Relaxed structures: Pm-3m MgPd(111) on P-6m2 TaN(10-11)

4 cells of MgPd(111) on 6 of TaN(10-11), with [1-21] along [10-1-2]; the film is strained by −0.2% and −1.1% in the plane and +0.6% along its normal. The learned potential PET-MAD placed the film on the substrate, for up to three pairs of terminations. DFT then relaxed up to 6 Å on each side of the interface, with the rest of the substrate held and the rest of the film rigid, and the same atoms of each slab alone.

The interface (28 Mg, 42 N, 28 Pd and 42 Ta atoms), relaxed in r2SCAN+rVV10:
140
Lattice="0 7.6785 0 -8.7915 0 0 0 0 38.4" pbc="T T F"
N -5.862 2.987 6.646
N -2.931 2.987 6.646
N -0.001 2.987 6.646
N -7.327 6.826 6.646
N -4.396 6.826 6.646
N -1.466 6.826 6.646
Ta -7.321 1.493 6.893
Ta -4.391 1.493 6.893
Ta -1.46 1.493 6.893
Ta -8.787 5.332 6.893
Ta -5.856 5.332 6.893
Ta -2.926 5.332 6.893
N -5.861 0.914 8.471
N -2.93 0.914 8.471
N 0.001 0.914 8.471
N -7.326 4.753 8.471
N -4.395 4.753 8.471
N -1.465 4.753 8.471
Ta -8.79 3.108 8.771
Ta -5.86 3.108 8.771
Ta -2.929 3.108 8.771
Ta -7.325 6.948 8.771
Ta -4.394 6.948 8.771
Ta -1.464 6.948 8.771
N -7.326 2.589 10.392
N -4.396 2.589 10.392
N -1.465 2.589 10.392
N -5.861 6.428 10.392
N -2.93 6.428 10.392
N 0 6.428 10.392
Ta -5.86 0.962 10.678
Ta -2.93 0.962 10.678
Ta 0.001 0.962 10.678
Ta -7.325 4.801 10.678
Ta -4.395 4.801 10.678
Ta -1.464 4.801 10.678
N -7.326 0.446 12.262
N -4.396 0.446 12.262
N -1.465 0.446 12.262
N -5.861 4.285 12.262
N -2.93 4.285 12.262
N 0 4.285 12.262
Ta -7.326 2.646 12.579
Ta -4.396 2.646 12.579
Ta -1.465 2.646 12.579
Ta -5.861 6.485 12.579
Ta -2.93 6.485 12.579
Ta 0 6.485 12.579
N -5.861 2.132 14.163
N -2.927 2.128 14.176
N -0.004 2.129 14.173
N -7.329 5.971 14.164
N -4.393 5.97 14.166
N -1.466 5.966 14.179
Ta -7.33 0.491 14.477
Ta -4.393 0.49 14.479
Ta -1.466 0.484 14.489
Ta -5.861 4.331 14.473
Ta -2.928 4.325 14.486
Ta -0.004 4.326 14.484
N -7.332 3.829 16.073
N -4.391 3.826 16.076
N -1.467 3.812 16.107
N -5.86 7.673 16.072
N -2.927 7.656 16.099
N -0.005 7.659 16.092
Ta -5.86 2.187 16.376
Ta -2.921 2.164 16.407
Ta -0.012 2.169 16.4
Ta -7.336 6.024 16.378
Ta -4.387 6.02 16.382
Ta -1.469 5.997 16.414
N -5.863 5.546 17.839
N -7.324 1.699 17.862
N -4.4 1.696 17.875
N -1.461 1.659 17.907
N -8.783 5.519 17.89
N -2.947 5.509 17.894
Ta -8.782 0.006 18.335
Ta -5.864 0.06 18.262
Ta -7.315 3.892 18.266
Ta -4.415 3.882 18.276
Ta -1.469 3.82 18.403
Ta -2.933 7.669 18.364
Pd -7.852 2.151 20.142
Pd -5.782 5.906 20.114
Pd -3.652 2.209 20.157
Pd -1.325 6.138 20.195
Mg -1.369 1.061 20.867
Mg -7.986 4.79 21.037
Mg -3.513 4.83 20.966
Mg -5.746 0.922 21.133
Pd -1.365 3.539 21.646
Pd -7.959 7.372 21.705
Pd -3.542 7.372 21.66
Pd -5.75 3.539 21.771
Mg -7.964 2.283 22.769
Mg -3.545 2.287 22.772
Mg -5.75 6.118 22.767
Mg -1.363 6.134 22.79
Pd -1.362 1.015 23.63
Pd -5.751 1.039 23.742
Pd -7.966 4.864 23.697
Pd -3.546 4.859 23.668
Mg -5.755 3.6 24.53
Mg -1.361 3.574 24.52
Mg -7.956 7.427 24.52
Mg -3.555 7.421 24.516
Pd -7.954 2.314 25.487
Pd -3.558 2.314 25.487
Pd -5.756 6.153 25.487
Pd -1.36 6.153 25.487
Mg -5.756 1.034 26.399
Mg -1.36 1.034 26.399
Mg -7.954 4.873 26.399
Mg -3.558 4.873 26.399
Pd -5.755 3.588 27.296
Pd -1.359 3.588 27.296
Pd -7.953 7.428 27.296
Pd -3.557 7.428 27.296
Mg -7.952 2.305 28.176
Mg -3.556 2.305 28.176
Mg -5.754 6.145 28.176
Mg -1.358 6.145 28.176
Pd -5.753 1.02 29.106
Pd -1.357 1.02 29.106
Pd -7.951 4.859 29.106
Pd -3.555 4.859 29.106
Mg -5.753 3.576 30.058
Mg -1.357 3.576 30.058
Mg -7.951 7.415 30.058
Mg -3.555 7.415 30.058
Pd -7.952 2.292 30.806
Pd -3.556 2.292 30.806
Pd -5.754 6.131 30.806
Pd -1.358 6.131 30.806
Mg -5.752 1.011 31.852
Mg -1.357 1.011 31.852
Mg -7.95 4.85 31.852
Mg -3.554 4.85 31.852

The strained slab of Pm-3m MgPd(111) alone (28 Mg and 28 Pd atoms), relaxed in r2SCAN+rVV10:
56
Lattice="0 7.6785 0 -8.7915 0 0 0 0 25.6" pbc="T T F"
Pd -7.964 2.31 7.001
Pd -3.567 2.306 7.001
Pd -5.765 6.148 7.001
Pd -1.371 6.147 7.001
Mg -5.767 1.03 7.599
Mg -1.369 1.029 7.599
Mg -7.963 4.87 7.6
Mg -3.568 4.867 7.6
Pd -5.766 3.599 8.557
Pd -1.37 3.599 8.556
Pd -7.963 7.439 8.557
Pd -3.568 7.439 8.556
Mg -7.964 2.312 9.516
Mg -3.568 2.312 9.516
Mg -5.765 6.151 9.516
Mg -1.371 6.151 9.516
Pd -5.766 1.023 10.416
Pd -1.37 1.023 10.416
Pd -7.964 4.863 10.416
Pd -3.568 4.862 10.416
Mg -5.766 3.583 11.281
Mg -1.37 3.583 11.281
Mg -7.964 7.423 11.282
Mg -3.568 7.422 11.281
Pd -7.964 2.304 12.217
Pd -3.568 2.304 12.217
Pd -5.766 6.144 12.217
Pd -1.371 6.144 12.217
Mg -5.766 1.025 13.13
Mg -1.371 1.025 13.13
Mg -7.964 4.864 13.13
Mg -3.568 4.864 13.13
Pd -5.765 3.579 14.027
Pd -1.369 3.579 14.027
Pd -7.963 7.418 14.027
Pd -3.567 7.418 14.027
Mg -7.962 2.296 14.906
Mg -3.567 2.296 14.906
Mg -5.765 6.135 14.906
Mg -1.369 6.135 14.906
Pd -5.764 1.011 15.837
Pd -1.368 1.011 15.837
Pd -7.962 4.85 15.837
Pd -3.566 4.85 15.837
Mg -5.763 3.567 16.789
Mg -1.367 3.567 16.789
Mg -7.961 7.406 16.789
Mg -3.565 7.406 16.789
Pd -7.962 2.282 17.536
Pd -3.566 2.282 17.536
Pd -5.764 6.122 17.536
Pd -1.368 6.122 17.536
Mg -5.763 1.001 18.582
Mg -1.367 1.001 18.582
Mg -7.961 4.841 18.582
Mg -3.565 4.841 18.582

The interface (28 Mg, 42 N, 28 Pd and 42 Ta atoms), relaxed in r2SCAN+rVV10:
140
Lattice="0 7.6785 0 -8.7915 0 0 0 0 38.4" pbc="T T F"
N -5.862 2.987 6.763
N -2.931 2.987 6.763
N -0.001 2.987 6.763
N -7.327 6.826 6.763
N -4.396 6.826 6.763
N -1.466 6.826 6.763
Ta -7.321 1.493 7.009
Ta -4.391 1.493 7.009
Ta -1.46 1.493 7.009
Ta -8.787 5.332 7.009
Ta -5.856 5.332 7.009
Ta -2.926 5.332 7.009
N -5.861 0.914 8.588
N -2.93 0.914 8.588
N 0.001 0.914 8.588
N -7.326 4.753 8.588
N -4.395 4.753 8.588
N -1.465 4.753 8.588
Ta -8.79 3.108 8.887
Ta -5.86 3.108 8.887
Ta -2.929 3.108 8.887
Ta -7.325 6.948 8.887
Ta -4.394 6.948 8.887
Ta -1.464 6.948 8.887
N -7.326 2.589 10.508
N -4.396 2.589 10.508
N -1.465 2.589 10.508
N -5.861 6.428 10.508
N -2.93 6.428 10.508
N 0 6.428 10.508
Ta -5.86 0.962 10.795
Ta -2.93 0.962 10.795
Ta 0.001 0.962 10.795
Ta -7.325 4.801 10.795
Ta -4.395 4.801 10.795
Ta -1.464 4.801 10.795
N -7.326 0.446 12.379
N -4.396 0.446 12.379
N -1.465 0.446 12.379
N -5.861 4.285 12.379
N -2.93 4.285 12.379
N 0 4.285 12.379
Ta -7.326 2.646 12.696
Ta -4.396 2.646 12.696
Ta -1.465 2.646 12.696
Ta -5.861 6.485 12.696
Ta -2.93 6.485 12.696
Ta 0 6.485 12.696
N -8.788 2.132 14.292
N -5.865 2.127 14.285
N -2.928 2.123 14.278
N -7.33 5.971 14.292
N -4.398 5.962 14.278
N -1.461 5.967 14.285
Ta -7.329 0.492 14.602
Ta -4.399 0.482 14.59
Ta -1.458 0.488 14.599
Ta -8.789 4.331 14.602
Ta -5.868 4.327 14.599
Ta -2.927 4.321 14.591
N -7.329 3.833 16.222
N -4.399 3.797 16.176
N -1.456 3.817 16.187
N -2.927 7.637 16.176
N -8.789 7.673 16.223
N -5.87 7.656 16.186
Ta -2.924 2.146 16.491
Ta -8.784 2.187 16.533
Ta -5.868 2.17 16.515
Ta -7.334 6.026 16.532
Ta -4.402 5.985 16.49
Ta -1.458 6.01 16.515
N -4.376 1.628 17.988
N -1.497 1.697 18.047
N -5.829 5.533 18.043
N -2.952 5.469 17.99
N -7.309 1.749 18.09
N -0.016 5.59 18.09
Ta -5.832 0.012 18.383
Ta -0.02 0.106 18.442
Ta -4.355 3.774 18.387
Ta -7.305 3.944 18.439
Ta -1.492 3.856 18.384
Ta -2.974 7.615 18.387
Mg -6.974 1.945 20.326
Mg -2.553 2.114 20.311
Mg -0.321 5.78 20.326
Mg -4.736 5.96 20.311
Pd -0.277 3.325 20.96
Pd -4.891 3.417 20.992
Pd -7.023 7.166 20.96
Pd -2.395 7.254 20.991
Mg -4.73 0.752 21.912
Mg -2.563 4.592 21.915
Mg -0.335 0.777 21.998
Mg -6.957 4.615 21.994
Pd -2.555 2.051 22.939
Pd -4.739 5.89 22.938
Pd -6.929 2.041 22.97
Pd -0.362 5.88 22.97
Mg -4.737 3.338 23.795
Mg -0.358 3.321 23.787
Mg -6.934 7.161 23.787
Mg -2.556 7.176 23.794
Pd -4.748 0.785 24.719
Pd -0.351 0.767 24.739
Pd -6.942 4.607 24.738
Pd -2.544 4.624 24.72
Mg -6.943 2.06 25.645
Mg -2.547 2.06 25.645
Mg -4.745 5.899 25.645
Mg -0.349 5.899 25.645
Pd -4.745 3.339 26.557
Pd -0.349 3.339 26.557
Pd -6.943 7.179 26.557
Pd -2.547 7.179 26.557
Mg -4.745 0.785 27.471
Mg -0.349 0.785 27.471
Mg -6.942 4.625 27.471
Mg -2.547 4.625 27.471
Pd -6.942 2.07 28.34
Pd -2.546 2.07 28.34
Pd -4.744 5.91 28.34
Pd -0.348 5.91 28.34
Mg -4.744 3.354 29.237
Mg -0.348 3.354 29.237
Mg -6.942 7.193 29.237
Mg -2.546 7.193 29.237
Pd -4.742 0.802 30.216
Pd -0.346 0.802 30.216
Pd -6.94 4.641 30.216
Pd -2.544 4.641 30.216
Mg -6.94 2.084 31.12
Mg -2.544 2.084 31.12
Mg -4.742 5.923 31.12
Mg -0.346 5.923 31.12
Pd -4.742 3.374 31.753
Pd -0.347 3.374 31.753
Pd -6.94 7.213 31.753
Pd -2.545 7.213 31.753

The strained slab of Pm-3m MgPd(111) alone (28 Mg and 28 Pd atoms), relaxed in r2SCAN+rVV10:
56
Lattice="0 7.6785 0 -8.7915 0 0 0 0 25.6" pbc="T T F"
Mg -6.944 2.056 7.038
Mg -2.548 2.057 7.038
Mg -4.746 5.897 7.038
Mg -0.35 5.896 7.038
Pd -4.746 3.335 8.042
Pd -0.351 3.335 8.043
Pd -6.944 7.174 8.042
Pd -2.548 7.174 8.042
Mg -4.746 0.78 8.786
Mg -0.35 0.78 8.787
Mg -6.944 4.619 8.786
Mg -2.548 4.619 8.786
Pd -6.944 2.062 9.758
Pd -2.548 2.062 9.758
Pd -4.746 5.901 9.758
Pd -0.35 5.901 9.758
Mg -4.746 3.345 10.669
Mg -0.35 3.345 10.67
Mg -6.944 7.185 10.669
Mg -2.548 7.185 10.669
Pd -4.746 0.787 11.556
Pd -0.35 0.787 11.556
Pd -6.944 4.627 11.556
Pd -2.548 4.627 11.556
Mg -6.944 2.067 12.473
Mg -2.548 2.067 12.473
Mg -4.746 5.906 12.473
Mg -0.35 5.906 12.473
Pd -4.746 3.346 13.386
Pd -0.35 3.346 13.386
Pd -6.944 7.186 13.386
Pd -2.548 7.186 13.386
Mg -4.746 0.792 14.3
Mg -0.35 0.792 14.3
Mg -6.943 4.631 14.3
Mg -2.548 4.631 14.3
Pd -6.943 2.078 15.169
Pd -2.547 2.078 15.169
Pd -4.745 5.917 15.169
Pd -0.349 5.917 15.169
Mg -4.745 3.361 16.065
Mg -0.349 3.361 16.065
Mg -6.943 7.2 16.065
Mg -2.547 7.2 16.065
Pd -4.743 0.809 17.045
Pd -0.347 0.809 17.045
Pd -6.941 4.648 17.045
Pd -2.545 4.648 17.045
Mg -6.941 2.091 17.949
Mg -2.545 2.091 17.949
Mg -4.743 5.93 17.949
Mg -0.347 5.93 17.949
Pd -4.744 3.381 18.581
Pd -0.348 3.381 18.581
Pd -6.941 7.22 18.581
Pd -2.546 7.22 18.581
